Relaxed structures: I4/mmm TiGa3(001) on I4/mmm Ba2SnO4(001)

5 cells of TiGa3(001) on 4 of Ba2SnO4(001), with [2-10] along [010]; the film is strained by −1.2% and −1.2% in the plane and +0.9% along its normal. The learned potential PET-MAD placed the film on the substrate, for up to three pairs of terminations. DFT then relaxed up to 6 Å on each side of the interface, with the rest of the substrate held and the rest of the film rigid, and the same atoms of each slab alone.

The interface (24 Ba, 45 Ga, 48 O, 12 Sn and 15 Ti atoms), relaxed in r2SCAN+rVV10:
144
Lattice="8.2876 0 0 0 8.2876 0 0 0 44.8" pbc="T T F"
O 4.139 0.004 6.615
O 8.283 0.004 6.615
O 4.139 4.147 6.615
O 8.283 4.147 6.615
Ba 2.072 2.072 6.713
Ba 6.216 2.072 6.713
Ba 2.072 6.216 6.713
Ba 6.216 6.216 6.713
O 2.069 0.001 8.657
Sn 4.14 0.001 8.655
O 6.213 0.001 8.657
Sn 8.284 0.001 8.655
O 4.142 2.074 8.658
O 8.286 2.074 8.658
O 2.069 4.144 8.657
Sn 4.14 4.145 8.655
O 6.213 4.144 8.657
Sn 8.284 4.145 8.655
O 4.142 6.217 8.658
O 8.286 6.217 8.658
Ba 2.067 2.071 10.599
Ba 6.211 2.071 10.599
Ba 2.067 6.215 10.599
Ba 6.211 6.215 10.599
O -0.001 0.005 10.723
O 4.143 0.005 10.723
O -0.001 4.149 10.723
O 4.143 4.149 10.723
O 2.072 2.072 13.22
O 6.216 2.072 13.22
O 2.072 6.216 13.22
O 6.216 6.216 13.22
Ba 0 0 13.345
Ba 4.144 0 13.345
Ba 0 4.144 13.345
Ba 4.144 4.144 13.345
O 2.072 0 15.291
O 6.216 0 15.291
O 0 2.072 15.291
Sn 2.072 2.072 15.291
O 4.144 2.072 15.291
Sn 6.216 2.072 15.291
O 2.072 4.144 15.291
O 6.216 4.144 15.291
O 0 6.216 15.291
Sn 2.072 6.216 15.291
O 4.144 6.216 15.291
Sn 6.216 6.216 15.291
Ba 0 0 17.237
Ba 4.144 0 17.237
Ba 0 4.144 17.237
Ba 4.144 4.144 17.237
O 2.072 2.072 17.362
O 6.216 2.072 17.362
O 2.072 6.216 17.362
O 6.216 6.216 17.362
O 0.002 0 19.77
O 4.147 0.001 19.91
O 0.003 4.145 19.91
O 4.145 4.144 19.854
Ba 2.104 2.102 20.005
Ba 6.188 2.103 20.005
Ba 2.104 6.186 20.005
Ba 6.188 6.187 20.005
Sn 0.003 0.001 21.771
O 4.142 2.08 21.914
O 2.082 4.149 21.915
Sn 4.146 4.145 21.949
O 6.211 4.14 21.912
O 4.151 6.209 21.913
Sn 4.146 0.001 21.97
O 6.282 0.013 22.013
O 0.015 2.01 22.012
Sn 0.003 4.144 21.97
O 8.278 6.28 22.013
O 2.011 8.276 22.012
O 4.146 0 23.951
Ba 2.074 2.098 23.992
Ba 6.194 2.072 23.992
O 0.001 4.144 23.951
O 4.148 4.146 24.012
Ba 2.1 6.218 23.992
Ba 6.219 6.191 23.992
O 0.007 0.005 24.819
Ga 4.152 4.149 26.242
Ti 0.008 0.004 26.623
Ga 5.78 0.786 27.158
Ga 0.789 2.521 27.158
Ga 7.516 5.776 27.155
Ga 2.526 7.513 27.155
Ti 3.358 1.763 27.371
Ti 6.539 3.355 27.371
Ti 1.767 4.945 27.372
Ti 4.948 6.535 27.371
Ga 4.153 0.006 29.427
Ga 1.671 0.861 29.427
Ga 7.442 1.668 29.427
Ga 4.958 2.499 29.441
Ga 2.502 3.345 29.441
Ga 0.009 4.15 29.427
Ga 5.804 4.955 29.441
Ga 3.348 5.801 29.441
Ga 0.864 6.633 29.427
Ga 6.636 7.439 29.427
Ga 0.009 0.006 31.613
Ga 3.328 1.663 31.647
Ga 6.64 3.325 31.647
Ga 1.666 4.975 31.647
Ga 4.978 6.637 31.647
Ti 5.819 0.836 31.652
Ti 0.839 2.484 31.651
Ti 4.153 4.15 31.668
Ti 7.467 5.816 31.652
Ti 2.487 7.464 31.652
Ga 4.155 0.007 33.854
Ga 1.667 0.835 33.855
Ga 7.47 1.665 33.854
Ga 4.982 2.493 33.855
Ga 2.497 3.322 33.854
Ga 0.009 4.15 33.855
Ga 5.812 4.98 33.854
Ga 3.324 5.808 33.855
Ga 0.84 6.637 33.854
Ga 6.639 7.465 33.855
Ti 0.009 0.005 35.966
Ti 3.324 1.663 35.966
Ti 6.639 3.32 35.966
Ti 1.666 4.978 35.966
Ti 4.981 6.635 35.966
Ga 5.812 0.835 36.093
Ga 0.84 2.493 36.093
Ga 4.155 4.15 36.093
Ga 7.47 5.808 36.093
Ga 2.497 7.465 36.093
Ga 4.151 0.013 38.229
Ga 1.667 0.838 38.234
Ga 7.466 1.67 38.229
Ga 4.982 2.496 38.234
Ga 2.494 3.328 38.229
Ga 0.009 4.153 38.234
Ga 5.809 4.985 38.229
Ga 3.324 5.811 38.234
Ga 0.836 6.643 38.229
Ga 6.639 7.468 38.234

The strained slab of I4/mmm TiGa3(001) alone (45 Ga and 15 Ti atoms), relaxed in r2SCAN+rVV10:
60
Lattice="8.2876 0 0 0 8.2876 0 0 0 25.6" pbc="T T F"
Ga 5.809 0.839 7.208
Ga 0.837 2.497 7.208
Ga 4.152 4.154 7.208
Ga 7.467 5.812 7.208
Ga 2.494 7.469 7.208
Ti 0.008 0.011 7.574
Ti 3.323 1.669 7.574
Ti 6.638 3.326 7.574
Ti 1.666 4.984 7.574
Ti 4.981 6.641 7.574
Ga 4.152 0.012 9.654
Ga 1.666 0.84 9.653
Ga 7.467 1.67 9.653
Ga 4.981 2.498 9.653
Ga 2.495 3.327 9.653
Ga 0.008 4.155 9.653
Ga 5.81 4.985 9.653
Ga 3.324 5.813 9.653
Ga 0.837 6.642 9.653
Ga 6.638 7.471 9.653
Ga 0.007 0.011 11.845
Ga 3.322 1.669 11.845
Ga 6.638 3.326 11.845
Ga 1.665 4.984 11.845
Ga 4.98 6.641 11.845
Ti 5.809 0.84 11.903
Ti 0.836 2.498 11.903
Ti 4.151 4.155 11.903
Ti 7.466 5.813 11.903
Ti 2.494 7.47 11.903
Ga 4.153 0.012 14.087
Ga 1.665 0.84 14.088
Ga 7.468 1.67 14.087
Ga 4.98 2.498 14.088
Ga 2.495 3.327 14.087
Ga 0.007 4.155 14.088
Ga 5.811 4.985 14.087
Ga 3.322 5.813 14.088
Ga 0.838 6.642 14.087
Ga 6.637 7.47 14.088
Ti 0.007 0.01 16.199
Ti 3.322 1.668 16.199
Ti 6.637 3.325 16.199
Ti 1.664 4.983 16.199
Ti 4.979 6.64 16.199
Ga 5.81 0.84 16.327
Ga 0.838 2.498 16.327
Ga 4.153 4.155 16.327
Ga 7.468 5.813 16.327
Ga 2.495 7.471 16.327
Ga 4.149 0.018 18.462
Ga 1.665 0.843 18.467
Ga 7.464 1.675 18.462
Ga 4.98 2.501 18.467
Ga 2.492 3.333 18.462
Ga 0.007 4.158 18.467
Ga 5.807 4.99 18.462
Ga 3.322 5.816 18.467
Ga 0.834 6.648 18.462
Ga 6.637 7.473 18.467

The interface (24 Ba, 45 Ga, 48 O, 12 Sn and 15 Ti atoms), relaxed in r2SCAN+rVV10:
144
Lattice="8.2876 0 0 0 8.2876 0 0 0 46.08" pbc="T T F"
O 4.139 0.004 7.058
O 8.283 0.004 7.058
O 4.139 4.147 7.058
O 8.283 4.147 7.058
Ba 2.072 2.072 7.155
Ba 6.216 2.072 7.155
Ba 2.072 6.216 7.155
Ba 6.216 6.216 7.155
O 2.069 0.001 9.099
Sn 4.14 0.001 9.097
O 6.213 0.001 9.099
Sn 8.284 0.001 9.097
O 4.142 2.074 9.1
O 8.286 2.074 9.1
O 2.069 4.144 9.099
Sn 4.14 4.145 9.097
O 6.213 4.144 9.099
Sn 8.284 4.145 9.097
O 4.142 6.217 9.1
O 8.286 6.217 9.1
Ba 2.067 2.071 11.042
Ba 6.211 2.071 11.042
Ba 2.067 6.215 11.042
Ba 6.211 6.215 11.042
O -0.001 0.005 11.166
O 4.143 0.005 11.166
O -0.001 4.149 11.166
O 4.143 4.149 11.166
O 2.072 2.072 13.662
O 6.216 2.072 13.662
O 2.072 6.216 13.662
O 6.216 6.216 13.662
Ba 0 0 13.787
Ba 4.144 0 13.787
Ba 0 4.144 13.787
Ba 4.144 4.144 13.787
O 2.072 0 15.733
O 6.216 0 15.733
O 0 2.072 15.733
Sn 2.072 2.072 15.733
O 4.144 2.072 15.733
Sn 6.216 2.072 15.733
O 2.072 4.144 15.733
O 6.216 4.144 15.733
O 0 6.216 15.733
Sn 2.072 6.216 15.733
O 4.144 6.216 15.733
Sn 6.216 6.216 15.733
Ba 0 0 17.679
Ba 4.144 0 17.679
Ba 0 4.144 17.679
Ba 4.144 4.144 17.679
O 2.072 2.072 17.804
O 6.216 2.072 17.804
O 2.072 6.216 17.804
O 6.216 6.216 17.804
O 4.144 -0.001 20.335
O 0.001 4.143 20.341
O 4.148 4.142 20.278
O 0.004 8.286 20.278
Ba 2.073 2.072 20.44
Ba 6.218 2.072 20.44
Ba 2.072 6.214 20.44
Ba 6.219 6.213 20.44
Sn 4.146 4.143 22.343
Sn 0.002 8.286 22.343
O 2.045 0.012 22.387
O 8.275 2.045 22.391
O 4.159 2.099 22.386
Sn 0.002 4.143 22.398
O 2.1 4.128 22.39
O 6.192 4.158 22.394
O 0.017 6.241 22.393
O 4.133 6.186 22.384
Sn 4.146 8.286 22.388
O 6.247 8.274 22.383
Ba 2.074 2.071 24.374
Ba 6.216 2.068 24.374
O 0.006 4.141 24.383
Ba 2.074 6.214 24.374
Ba 6.216 6.217 24.374
O 4.149 8.285 24.367
O 0.001 -0.001 24.535
O 4.145 4.144 24.535
Ga 4.147 4.142 26.486
Ga 0.005 8.287 26.486
Ga 5.885 0.759 27.637
Ga 3.392 1.732 27.635
Ga 0.736 2.358 27.609
Ga 6.511 3.415 27.608
Ga 1.791 4.871 27.609
Ga 7.568 5.925 27.607
Ga 4.912 6.552 27.636
Ga 2.418 7.527 27.635
Ga 7.488 1.599 29.676
Ga 2.552 3.334 29.674
Ga 5.753 4.95 29.675
Ga 0.817 6.685 29.674
Ga 4.152 8.286 29.722
Ti 0.009 4.142 29.772
Ti 1.697 0.85 29.894
Ti 5.004 2.454 29.894
Ti 3.301 5.83 29.894
Ti 6.608 7.434 29.894
Ga 5.816 0.815 32.044
Ga 3.336 1.661 32.044
Ga 0.852 2.492 32.007
Ga 6.647 3.299 32.007
Ga 4.153 4.142 32.018
Ga 1.658 4.985 32.007
Ga 7.453 5.792 32.007
Ga 4.969 6.622 32.044
Ga 2.489 7.469 32.043
Ga 0.009 8.286 32.018
Ti 7.467 1.656 34.193
Ti 2.495 3.313 34.193
Ti 5.81 4.971 34.193
Ti 0.837 6.628 34.193
Ti 4.152 8.286 34.193
Ga 1.666 0.826 34.327
Ga 4.981 2.484 34.327
Ga 0.009 4.141 34.327
Ga 3.324 5.799 34.327
Ga 6.639 7.456 34.327
Ga 5.816 0.83 36.433
Ga 3.328 1.656 36.433
Ga 0.844 2.488 36.433
Ga 6.643 3.313 36.433
Ga 4.159 4.145 36.433
Ga 1.67 4.971 36.433
Ga 7.474 5.803 36.433
Ga 4.985 6.628 36.433
Ga 2.502 7.46 36.433
Ga 0.013 8.286 36.433
Ti 1.665 0.824 38.573
Ti 4.98 2.482 38.573
Ti 0.007 4.139 38.573
Ti 3.322 5.797 38.573
Ti 6.637 7.454 38.573
Ga 7.467 1.653 39.024
Ga 2.494 3.31 39.024
Ga 5.809 4.968 39.024
Ga 0.837 6.625 39.024
Ga 4.152 8.283 39.024

The strained slab of I4/mmm TiGa3(001) alone (45 Ga and 15 Ti atoms), relaxed in r2SCAN+rVV10:
60
Lattice="8.2876 0 0 0 8.2876 0 0 0 25.6" pbc="T T F"
Ga 5.811 0.827 7.081
Ga 3.326 1.656 7.079
Ga 0.84 2.485 7.08
Ga 6.641 3.314 7.081
Ga 4.155 4.143 7.082
Ga 1.668 4.971 7.079
Ga 7.469 5.8 7.085
Ga 4.983 6.628 7.081
Ga 2.496 7.457 7.083
Ga 0.01 8.287 7.079
Ga 7.47 1.656 9.235
Ga 2.497 3.313 9.234
Ga 5.812 4.971 9.238
Ga 0.839 6.628 9.237
Ga 4.154 8.286 9.236
Ti 1.668 0.827 9.318
Ti 4.983 2.484 9.318
Ti 0.011 4.142 9.318
Ti 3.326 5.799 9.319
Ti 6.641 7.457 9.318
Ga 5.812 0.827 11.486
Ga 3.325 1.655 11.486
Ga 0.84 2.484 11.486
Ga 6.641 3.313 11.487
Ga 4.154 4.141 11.487
Ga 1.668 4.97 11.486
Ga 7.47 5.799 11.487
Ga 4.983 6.628 11.487
Ga 2.497 7.457 11.487
Ga 0.01 8.286 11.487
Ti 7.469 1.655 13.643
Ti 2.497 3.312 13.643
Ti 5.812 4.97 13.643
Ti 0.839 6.628 13.643
Ti 4.154 8.285 13.643
Ga 1.668 0.826 13.776
Ga 4.983 2.483 13.776
Ga 0.011 4.141 13.776
Ga 3.326 5.798 13.776
Ga 6.641 7.456 13.776
Ga 5.818 0.829 15.882
Ga 3.33 1.655 15.882
Ga 0.846 2.487 15.882
Ga 6.645 3.313 15.882
Ga 4.161 4.144 15.882
Ga 1.672 4.97 15.882
Ga 7.476 5.802 15.882
Ga 4.987 6.628 15.882
Ga 2.503 7.46 15.882
Ga 0.015 8.285 15.882
Ti 1.667 0.823 18.022
Ti 4.982 2.481 18.022
Ti 0.009 4.138 18.022
Ti 3.324 5.796 18.022
Ti 6.639 7.454 18.022
Ga 7.469 1.652 18.473
Ga 2.496 3.31 18.473
Ga 5.811 4.967 18.473
Ga 0.839 6.625 18.473
Ga 4.154 8.282 18.473
